Relaxed surfaces of ScPdAl2 (Cmcm)

Miller indices refer to the conventional cell with roughly a = 4.1 Å, b = 9.8 Å, c = 6.8 Å. A slab's termination, or an adsorbate's site, needn't be the most stable one. Unless it was free, the lattice is the bulk crystal's, which may come from another functional.

A (010) slab (8 Al, 4 Pd and 4 Sc atoms), relaxed in RPBE:
16
Lattice="4.2514 0 0 0 6.821 0 0 0 23.3299" pbc="T T F"
Sc 0 5.116 7.651
Al 2.126 0.355 8.146
Al 2.126 3.055 8.146
Pd 0 1.705 8.68
Pd 2.126 5.116 9.656
Al 0 3.716 10.325
Al 0 6.515 10.325
Sc 2.126 1.705 10.995
Sc 2.126 5.116 12.335
Al 0 0.306 13.005
Al 0 3.105 13.005
Pd 2.126 1.705 13.673
Pd 0 5.116 14.65
Al 2.126 3.766 15.184
Al 2.126 6.466 15.184
Sc 0 1.705 15.679

A (010) slab with N added as an adsorbate (16 Al, 1 N, 8 Pd and 8 Sc atoms), relaxed in RPBE with the first 18 atoms held:
33
Lattice="4.2514 6.821 0 -4.2514 6.821 0 0 0 23.3299" pbc="T T F"
Sc 0 5.116 6.401
Sc 0 11.937 6.401
Al -2.126 7.176 6.896
Al 2.126 7.176 6.896
Al -2.126 9.876 6.896
Al 2.126 9.876 6.896
Pd 0 1.705 7.43
Pd 0 8.526 7.43
Pd -2.126 5.116 8.406
Pd 2.126 5.116 8.406
Al 0 3.716 9.075
Al 0 6.515 9.075
Al 0 10.537 9.075
Al 0 13.336 9.075
Sc -2.126 8.526 9.745
Sc 2.126 8.526 9.745
Sc -2.126 5.116 11.085
Sc 2.126 5.116 11.085
Al 0.016 0.301 11.786
Al 0.027 3.082 11.787
Al -0.016 7.122 11.786
Al -0.027 9.903 11.787
Pd 2.126 8.502 12.345
Pd -2.126 8.504 12.485
Pd 0.006 5.103 13.409
Pd -0.006 11.924 13.409
Al -2.126 3.831 13.802
Al 2.126 3.689 13.921
Al -2.126 6.493 13.936
Al 2.126 6.326 13.967
Sc -0.317 1.641 14.604
Sc 0.317 8.462 14.604
N 2.126 7.797 15.142

A (010) slab with N added as an adsorbate (16 Al, 1 N, 8 Pd and 8 Sc atoms), relaxed in RPBE with the first 18 atoms held:
33
Lattice="4.2514 6.821 0 -4.2514 6.821 0 0 0 23.3299" pbc="T T F"
Sc 0 5.116 6.401
Sc 0 11.937 6.401
Al -2.126 7.176 6.896
Al 2.126 7.176 6.896
Al -2.126 9.876 6.896
Al 2.126 9.876 6.896
Pd 0 1.705 7.43
Pd 0 8.526 7.43
Pd -2.126 5.116 8.406
Pd 2.126 5.116 8.406
Al 0 3.716 9.075
Al 0 6.515 9.075
Al 0 10.537 9.075
Al 0 13.336 9.075
Sc -2.126 8.526 9.745
Sc 2.126 8.526 9.745
Sc -2.126 5.116 11.085
Sc 2.126 5.116 11.085
Al 0.025 0.294 11.781
Al 0.025 3.117 11.781
Al -0.025 7.115 11.781
Al -0.025 9.938 11.781
Pd 2.126 8.526 12.279
Pd -2.126 8.526 12.481
Pd 0 5.116 13.489
Pd 0 11.937 13.489
Al -2.126 3.683 13.923
Al 2.126 6.548 13.923
Al 2.126 3.784 13.985
Al -2.126 6.447 13.985
Sc -0.047 1.705 14.492
Sc 0.047 8.526 14.492
N 2.126 8.526 14.74

A (010) slab (16 Al, 8 Pd and 8 Sc atoms), relaxed in RPBE with the first 18 atoms held:
32
Lattice="4.2514 6.821 0 -4.2514 6.821 0 0 0 23.3299" pbc="T T F"
Sc 0 5.116 6.401
Sc 0 11.937 6.401
Al -2.126 7.176 6.896
Al 2.126 7.176 6.896
Al -2.126 9.876 6.896
Al 2.126 9.876 6.896
Pd 0 1.705 7.43
Pd 0 8.526 7.43
Pd -2.126 5.116 8.406
Pd 2.126 5.116 8.406
Al 0 3.716 9.075
Al 0 6.515 9.075
Al 0 10.537 9.075
Al 0 13.336 9.075
Sc -2.126 8.526 9.745
Sc 2.126 8.526 9.745
Sc -2.126 5.116 11.085
Sc 2.126 5.116 11.085
Al 0 0.308 11.755
Al 0 3.101 11.755
Al 0 7.129 11.755
Al 0 9.922 11.755
Pd -2.126 8.524 12.432
Pd 2.126 8.524 12.431
Pd 0 5.115 13.396
Pd 0 11.936 13.396
Al -2.126 3.766 13.937
Al 2.126 3.764 13.935
Al -2.126 6.464 13.937
Al 2.126 6.462 13.94
Sc -0.004 1.703 14.431
Sc 0.004 8.524 14.431
